Relaxed structures: P-3m1 SrZn2P2(10-11) on I-42d CuGaS2(101)

3 cells of SrZn2P2(10-11) on 3 of CuGaS2(101), with [01-1-1] along [1-3-1]; the film is strained by +0.6% and −3.9% in the plane and +0.6% along its normal. The learned potential PET-MAD placed the film on the substrate, for up to three pairs of terminations. DFT then relaxed up to 6 Å on each side of the interface, with the rest of the substrate held and the rest of the film rigid, and the same atoms of each slab alone.

The interface (30 Cu, 30 Ga, 42 P, 60 S, 21 Sr and 42 Zn atoms), relaxed in r2SCAN+rVV10:
225
Lattice="7.9583 5.8653 0 -7.9583 5.8653 0 0 0 57.6" pbc="T T F"
S -6.631 5.031 6.509
S -1.326 5.031 6.509
S 3.98 5.031 6.509
S 1.266 2.735 7.496
S -1.387 8.601 7.496
S 3.919 8.601 7.496
Ga -5.686 6.636 7.635
Ga -0.381 6.636 7.635
Ga 4.925 6.636 7.635
Ga -2.661 4.394 8.188
Ga 2.645 4.394 8.188
Ga -0.008 10.259 8.188
S -3.904 6.236 8.917
S 1.401 6.236 8.917
S 6.707 6.236 8.917
Cu 0.099 2.175 9.377
Cu -2.554 8.04 9.377
Cu 2.752 8.04 9.377
S -1.339 3.873 10.019
S 3.967 3.873 10.019
S 1.314 9.738 10.019
Cu -5.339 5.646 10.6
Cu -0.033 5.646 10.6
Cu 5.272 5.646 10.6
S 1.327 1.569 11.212
S -1.326 7.435 11.212
S 3.98 7.435 11.212
Ga -2.653 3.332 11.801
Ga 2.653 3.332 11.801
Ga 0 9.197 11.801
S -3.982 5.098 12.392
S 1.324 5.098 12.392
S 6.629 5.098 12.392
Ga 0 0.999 12.984
Ga -2.653 6.865 12.984
Ga 2.653 6.865 12.984
S -1.326 2.767 13.578
S -3.979 8.632 13.578
S 1.326 8.632 13.578
Cu -5.306 4.532 14.167
Cu 0 4.532 14.167
Cu 5.306 4.532 14.167
S -6.629 6.298 14.758
S -1.324 6.298 14.758
S 3.982 6.298 14.758
Cu -2.653 2.199 15.35
Cu 2.653 2.199 15.35
Cu 0 8.065 15.35
S -3.979 3.964 15.939
S 1.326 3.964 15.939
S -1.326 9.83 15.939
Ga -2.653 5.732 16.533
Ga 2.653 5.732 16.533
Ga 0 11.597 16.533
S -1.329 1.633 17.124
S -3.982 7.498 17.124
S 1.324 7.498 17.124
Ga 0 3.399 17.716
Ga -2.653 9.264 17.716
Ga 2.653 9.264 17.716
S -6.632 5.166 18.309
S -1.326 5.166 18.309
S 3.979 5.166 18.309
Cu -5.306 6.931 18.899
Cu 0 6.932 18.899
Cu 5.306 6.931 18.899
S 1.329 2.832 19.49
S -1.324 8.698 19.49
S 3.982 8.698 19.49
Cu -2.653 4.599 20.082
Cu 2.653 4.599 20.082
Cu 0 10.464 20.082
S -3.979 6.364 20.671
S 1.326 6.364 20.671
S 6.632 6.364 20.671
Ga 0 2.266 21.265
Ga -2.653 8.131 21.265
Ga 2.653 8.131 21.265
S -1.329 4.032 21.856
S 3.977 4.032 21.856
S 1.324 9.898 21.856
Ga -5.306 5.798 22.448
Ga 0 5.798 22.448
Ga 5.306 5.799 22.448
S 1.326 1.701 23.041
S -1.326 7.566 23.041
S 3.979 7.566 23.041
Cu -2.653 3.466 23.631
Cu 2.653 3.466 23.631
Cu 0 9.331 23.631
S -3.98 5.216 24.25
S 6.642 5.211 24.224
S 1.349 5.257 24.208
Cu 0.01 1.101 24.801
Cu -2.633 6.976 24.847
Cu 2.631 7.04 24.826
S -1.25 2.94 25.301
S -3.985 8.754 25.367
S 1.273 8.776 25.438
Ga -5.295 4.615 26.046
Ga 5.335 4.6 26.008
Ga 0.011 4.708 25.974
S 4.112 6.467 26.462
S -6.626 6.395 26.556
S -1.3 6.456 26.643
Ga -2.552 2.4 27.07
Ga 2.656 2.333 27.151
Ga 0.042 8.216 27.315
S 1.387 4.194 27.744
S -3.952 4.027 27.856
Cu 7.657 5.87 27.943
Cu 2.515 6.131 27.891
S -1.491 9.868 27.951
Cu -2.938 6.012 28.052
S -1.257 1.831 28.762
S -4.269 7.535 28.979
S 1.418 7.687 29.003
Cu -0.08 3.726 29.358
Cu 4.777 3.525 29.607
Cu 3.524 8.357 29.605
Zn -1.696 2.123 31.084
Zn -1.732 6.081 31.184
Zn -1.512 10.051 31.264
Sr 1.907 2.133 31.416
P -0.501 4.124 31.523
Sr 1.703 6.087 31.462
P 7.563 6.123 31.62
Sr 1.722 9.966 31.564
P 4.11 4.154 31.736
P -0.566 8.015 31.651
P 4.013 8.033 31.807
P -3.914 6.018 31.951
Zn -2.833 4.085 32.745
Zn 5.188 6.088 32.694
Zn -2.814 8.017 32.77
Zn 0.017 4.111 33.949
Zn 0.011 0.204 33.961
Zn -0.062 8.024 33.99
P 1.159 2.162 34.646
P 1.134 6.076 34.65
P 1.128 9.968 34.678
Sr 3.39 4.124 34.83
Sr -4.562 6.061 34.886
Sr 3.384 8.024 34.851
P -2.229 4.092 35.058
P 5.679 6.084 35.053
P -2.311 8.039 35.124
Zn -1.075 2.148 35.821
Zn -1.104 6.077 35.816
Zn -1.11 9.989 35.819
Zn 1.568 2.156 37.07
Zn 1.568 6.066 37.07
Zn 1.568 9.976 37.07
P 2.732 4.118 37.838
P -5.227 6.074 37.838
P 2.732 8.029 37.838
Sr -2.944 4.118 38.03
Sr 5.014 6.073 38.03
Sr -2.944 8.028 38.03
P -0.662 2.165 38.221
P -0.662 6.075 38.221
P -0.662 9.985 38.221
Zn 0.5 4.127 38.99
Zn -7.458 6.082 38.99
Zn 0.5 8.037 38.99
Zn 3.148 4.111 40.244
Zn -4.811 6.066 40.244
Zn 3.148 8.021 40.244
P -3.647 4.118 41.012
P 4.311 6.074 41.012
P -3.647 8.029 41.012
Sr -1.365 2.163 41.204
Sr -1.365 6.073 41.204
Sr -1.365 9.984 41.204
P 0.918 4.12 41.396
P -7.04 6.075 41.396
P 0.918 8.03 41.396
Zn 2.08 2.171 42.164
Zn 2.08 6.082 42.164
Zn 2.08 9.992 42.164
Zn -3.231 4.111 43.418
Zn 4.728 6.066 43.418
Zn -3.231 8.021 43.418
P -2.067 2.163 44.186
P -2.067 6.074 44.186
P -2.067 9.984 44.186
Sr 0.215 0.208 44.378
Sr 0.215 4.118 44.378
Sr 0.215 8.028 44.378
P 2.498 2.165 44.57
P -5.46 4.12 44.57
P 2.498 6.075 44.57
Zn 3.659 4.127 45.338
Zn -4.299 6.082 45.338
Zn 3.659 8.037 45.338
Zn -1.651 2.156 46.592
Zn -1.651 6.066 46.592
Zn -1.651 9.976 46.592
P -0.47 4.114 47.313
P 7.489 6.069 47.313
P -0.47 8.024 47.313
Sr 1.821 2.162 47.523
Sr 1.821 6.072 47.523
Sr 1.821 9.982 47.523
P 4.095 4.117 47.76
P -3.864 6.072 47.76
P 4.095 8.027 47.76
Zn -2.675 4.116 48.508
Zn 5.283 6.071 48.508
Zn -2.675 8.026 48.508
Zn 0.116 0.21 49.637
Zn 0.116 4.12 49.637
Zn 0.116 8.03 49.637
P 1.171 2.164 50.552
P 1.171 6.074 50.552
P 1.171 9.984 50.552
Sr 3.431 4.12 50.767
Sr -4.528 6.075 50.767
Sr 3.431 8.03 50.767
P -2.282 4.121 50.938
P 5.676 6.076 50.938
P -2.282 8.031 50.938
Zn -1.08 2.166 51.125
Zn -1.08 6.076 51.125
Zn -1.08 9.986 51.125

The strained slab of P-3m1 SrZn2P2(10-11) alone (42 P, 21 Sr and 42 Zn atoms), relaxed in r2SCAN+rVV10:
105
Lattice="7.9583 5.8653 0 -7.9583 5.8653 0 0 0 33.6" pbc="T T F"
Zn -1.653 2.162 6.891
Zn -1.653 6.073 6.891
Zn -1.653 9.983 6.891
P -0.449 4.118 7.056
P 7.51 6.072 7.055
P -0.449 8.028 7.055
Sr 1.781 2.162 7.22
Sr 1.78 6.073 7.22
Sr 1.781 9.983 7.22
P 4.051 4.117 7.446
P -3.907 6.072 7.446
P 4.051 8.028 7.446
Zn -2.87 4.117 8.356
Zn 5.087 6.072 8.356
Zn -2.871 8.028 8.356
Zn -0.048 0.207 9.478
Zn -0.048 4.117 9.479
Zn -0.048 8.027 9.479
P 1.117 2.162 10.242
P 1.117 6.072 10.242
P 1.117 9.982 10.242
Sr 3.386 4.117 10.472
Sr -4.572 6.072 10.472
Sr 3.386 8.028 10.472
P -2.264 4.118 10.675
P 5.694 6.073 10.675
P -2.264 8.028 10.675
Zn -1.099 2.163 11.414
Zn -1.099 6.073 11.414
Zn -1.099 9.983 11.414
Zn 1.558 2.157 12.664
Zn 1.558 6.067 12.664
Zn 1.559 9.978 12.664
P 2.722 4.12 13.432
P -5.236 6.075 13.432
P 2.722 8.03 13.432
Sr -2.954 4.119 13.624
Sr 5.005 6.074 13.624
Sr -2.954 8.03 13.624
P -0.671 2.166 13.816
P -0.671 6.076 13.816
P -0.671 9.986 13.816
Zn 0.49 4.128 14.584
Zn -7.468 6.083 14.584
Zn 0.49 8.038 14.584
Zn 3.138 4.112 15.838
Zn -4.82 6.067 15.838
Zn 3.138 8.023 15.838
P -3.657 4.12 16.606
P 4.302 6.075 16.606
P -3.656 8.03 16.606
Sr -1.374 2.164 16.798
Sr -1.374 6.074 16.798
Sr -1.374 9.985 16.798
P 0.908 4.121 16.99
P -7.05 6.076 16.99
P 0.909 8.031 16.99
Zn 2.07 2.173 17.758
Zn 2.07 6.083 17.758
Zn 2.07 9.993 17.758
Zn -3.24 4.112 19.012
Zn 4.718 6.067 19.012
Zn -3.24 8.023 19.012
P -2.077 2.164 19.78
P -2.077 6.075 19.78
P -2.077 9.985 19.78
Sr 0.206 0.209 19.972
Sr 0.206 4.119 19.972
Sr 0.206 8.03 19.972
P 2.488 2.166 20.164
P -5.47 4.121 20.164
P 2.488 6.076 20.164
Zn 3.65 4.128 20.932
Zn -4.308 6.083 20.932
Zn 3.65 8.038 20.932
Zn -1.661 2.157 22.186
Zn -1.66 6.067 22.186
Zn -1.661 9.978 22.186
P -0.479 4.115 22.907
P 7.479 6.07 22.907
P -0.479 8.025 22.907
Sr 1.812 2.163 23.117
Sr 1.812 6.073 23.117
Sr 1.812 9.984 23.117
P 4.085 4.118 23.354
P -3.873 6.073 23.354
P 4.085 8.028 23.354
Zn -2.685 4.117 24.103
Zn 5.273 6.072 24.103
Zn -2.685 8.027 24.103
Zn 0.107 0.211 25.232
Zn 0.107 4.121 25.232
Zn 0.107 8.031 25.232
P 1.161 2.165 26.146
P 1.161 6.075 26.146
P 1.161 9.986 26.146
Sr 3.421 4.121 26.361
Sr -4.537 6.076 26.361
Sr 3.421 8.031 26.361
P -2.292 4.122 26.532
P 5.667 6.077 26.532
P -2.292 8.032 26.532
Zn -1.089 2.167 26.719
Zn -1.089 6.077 26.719
Zn -1.089 9.988 26.719

The interface (30 Cu, 30 Ga, 42 P, 60 S, 21 Sr and 42 Zn atoms), relaxed in r2SCAN+rVV10:
225
Lattice="7.9583 5.8653 0 -7.9583 5.8653 0 0 0 60.48" pbc="T T F"
S -1.647 1.563 7.872
S -4.299 7.428 7.872
S 1.006 7.428 7.872
Cu -0.073 0.267 8.426
Cu -2.726 6.132 8.426
Cu 2.58 6.132 8.426
Cu -0.305 2.854 9.078
Cu -2.958 8.719 9.078
Cu 2.348 8.719 9.078
S -6.537 4.95 9.378
S -1.231 4.95 9.378
S 4.074 4.95 9.378
Ga -5.22 6.821 9.829
Ga 0.085 6.821 9.829
Ga 5.391 6.821 9.829
S 1.361 2.685 10.534
S -1.292 8.55 10.534
S 4.013 8.55 10.534
Ga -2.66 4.486 11.124
Ga 2.645 4.486 11.124
Ga -0.008 10.351 11.124
S -3.987 6.245 11.708
S 1.318 6.245 11.708
S 6.624 6.245 11.708
Cu 0.001 2.138 12.286
Cu -2.652 8.004 12.286
Cu 2.654 8.004 12.286
S -1.324 3.899 12.885
S 3.982 3.899 12.885
S 1.329 9.764 12.885
Cu -5.306 5.665 13.476
Cu 0 5.665 13.476
Cu 5.306 5.665 13.476
S 1.326 1.565 14.066
S -1.326 7.43 14.066
S 3.979 7.43 14.066
Ga -2.653 3.332 14.659
Ga 2.653 3.332 14.659
Ga 0 9.197 14.659
S -3.982 5.098 15.251
S 1.324 5.098 15.251
S 6.629 5.098 15.251
Ga 0 0.999 15.842
Ga -2.653 6.865 15.842
Ga 2.653 6.865 15.842
S -1.326 2.767 16.436
S -3.979 8.632 16.436
S 1.326 8.632 16.436
Cu -5.306 4.532 17.025
Cu 0 4.532 17.025
Cu 5.306 4.532 17.025
S -6.629 6.298 17.617
S -1.324 6.298 17.617
S 3.982 6.298 17.617
Cu -2.653 2.199 18.208
Cu 2.653 2.199 18.208
Cu 0 8.065 18.208
S -3.979 3.964 18.797
S 1.326 3.964 18.797
S -1.326 9.83 18.797
Ga -2.653 5.732 19.391
Ga 2.653 5.732 19.391
Ga 0 11.597 19.391
S -1.329 1.633 19.983
S -3.982 7.498 19.983
S 1.324 7.498 19.983
Ga 0 3.399 20.574
Ga -2.653 9.264 20.574
Ga 2.653 9.264 20.574
S -6.632 5.166 21.168
S -1.326 5.166 21.168
S 3.979 5.166 21.168
Cu -5.306 6.931 21.757
Cu 0 6.932 21.757
Cu 5.306 6.931 21.757
S 1.329 2.832 22.349
S -1.324 8.698 22.349
S 3.982 8.698 22.349
Cu -2.653 4.599 22.94
Cu 2.653 4.599 22.94
Cu 0 10.464 22.94
S -3.979 6.364 23.529
S 1.326 6.364 23.529
S 6.632 6.364 23.529
Ga 0 2.266 24.123
Ga -2.653 8.131 24.123
Ga 2.653 8.131 24.123
S -1.329 4.032 24.715
S 3.977 4.032 24.715
S 1.324 9.898 24.715
Ga -5.296 5.789 25.292
Ga 0.024 5.782 25.306
Ga 5.29 5.825 25.284
S 1.308 1.684 25.903
S -1.285 7.553 25.883
S 3.96 7.561 25.924
Cu 2.663 3.434 26.533
Cu -0.025 9.374 26.517
Cu -2.578 3.402 26.578
S -3.944 5.212 27.016
S 6.622 5.321 27.026
S 1.28 5.19 27.113
Cu -2.471 6.814 27.707
Cu 2.639 6.955 27.703
Cu -0.044 1.235 27.75
S -3.668 8.747 28.05
S 1.287 8.694 28.257
S -1.447 2.855 28.525
Ga -5.351 4.628 28.713
Ga 5.235 4.845 28.803
Ga -0.103 4.649 28.925
Ga 2.354 2.443 28.974
S -6.596 6.411 29.446
S -1.32 6.421 29.635
S 3.856 6.465 29.586
Ga -0.033 8.291 30.151
S -1.115 10.276 30.249
S 1.56 3.97 30.342
Ga -2.943 2.402 30.476
S -4.052 4.345 30.483
Zn -1.27 6.198 32.343
Sr 2.449 6.064 32.393
P 0.184 8.079 32.545
Zn -1.216 10.061 32.56
Zn -0.943 2.273 32.704
Sr 2.244 2.286 32.864
Sr -5.627 4.256 32.949
P -0.022 4.324 33.049
P 4.696 8.091 33.038
P 0.061 0.267 33.055
P -3.408 6.235 33.313
P 4.528 4.202 33.353
Zn -2.271 4.297 34.125
Zn 5.691 6.139 34.122
Zn -2.456 8.141 34.209
Zn 0.471 0.359 35.375
Zn 0.441 4.255 35.372
Zn 0.505 8.139 35.454
P 1.606 2.304 36.093
P 1.613 6.188 36.055
P 1.622 10.111 36.055
Sr 3.854 8.129 36.247
Sr 3.849 4.259 36.282
Sr -4.093 6.197 36.282
P -1.847 4.216 36.51
P 6.144 6.212 36.499
P -1.71 8.156 36.453
Zn -0.629 2.289 37.236
Zn -0.626 6.156 37.235
Zn -0.628 10.143 37.239
Zn 2.022 2.278 38.486
Zn 2.022 6.189 38.486
Zn 2.022 10.099 38.486
P 3.186 4.241 39.254
P -4.772 6.196 39.254
P 3.186 8.151 39.254
Sr -2.49 4.24 39.446
Sr 5.468 6.196 39.446
Sr -2.49 8.151 39.446
P -0.207 2.287 39.638
P -0.207 6.197 39.638
P -0.207 10.108 39.638
Zn 0.954 4.249 40.406
Zn -7.004 6.204 40.406
Zn 0.954 8.159 40.406
Zn 3.602 4.233 41.66
Zn -4.356 6.189 41.66
Zn 3.602 8.144 41.66
P -3.193 4.241 42.429
P 4.766 6.196 42.429
P -3.193 8.151 42.429
Sr -0.91 2.285 42.62
Sr -0.91 6.196 42.62
Sr -0.91 10.106 42.62
P 1.372 4.242 42.812
P -6.586 6.197 42.812
P 1.372 8.152 42.812
Zn 2.534 2.294 43.58
Zn -5.424 4.249 43.58
Zn 2.534 6.204 43.58
Zn -2.776 4.233 44.834
Zn 5.182 6.189 44.834
Zn -2.776 8.144 44.834
P -1.613 2.285 45.603
P -1.613 6.196 45.603
P -1.613 10.106 45.603
Sr 0.67 4.24 45.794
Sr -7.289 6.196 45.794
Sr 0.67 8.151 45.794
P 2.952 2.287 45.986
P -5.006 4.242 45.986
P 2.952 6.197 45.986
Zn 4.114 4.249 46.755
Zn -3.845 6.204 46.755
Zn 4.114 8.159 46.755
Zn -1.197 2.278 48.009
Zn -1.197 6.189 48.009
Zn -1.197 10.099 48.009
P -0.015 0.326 48.729
P -0.015 4.236 48.729
P -0.015 8.146 48.729
Sr 2.275 2.284 48.939
Sr -5.683 4.239 48.939
Sr 2.275 6.194 48.939
P 4.549 4.239 49.176
P -3.409 6.194 49.176
P 4.549 8.149 49.176
Zn -2.221 4.238 49.925
Zn 5.737 6.193 49.925
Zn -2.221 8.149 49.925
Zn 0.571 4.242 51.054
Zn -7.388 6.197 51.054
Zn 0.571 8.152 51.054
P 1.625 2.286 51.968
P 1.625 6.196 51.968
P 1.625 10.107 51.968
Sr 3.885 4.242 52.183
Sr -4.074 6.197 52.183
Sr 3.885 8.152 52.183
P -1.828 4.243 52.354
P 6.131 6.198 52.354
P -1.828 8.153 52.354
Zn -0.625 2.288 52.541
Zn -0.625 6.199 52.541
Zn -0.625 10.109 52.541
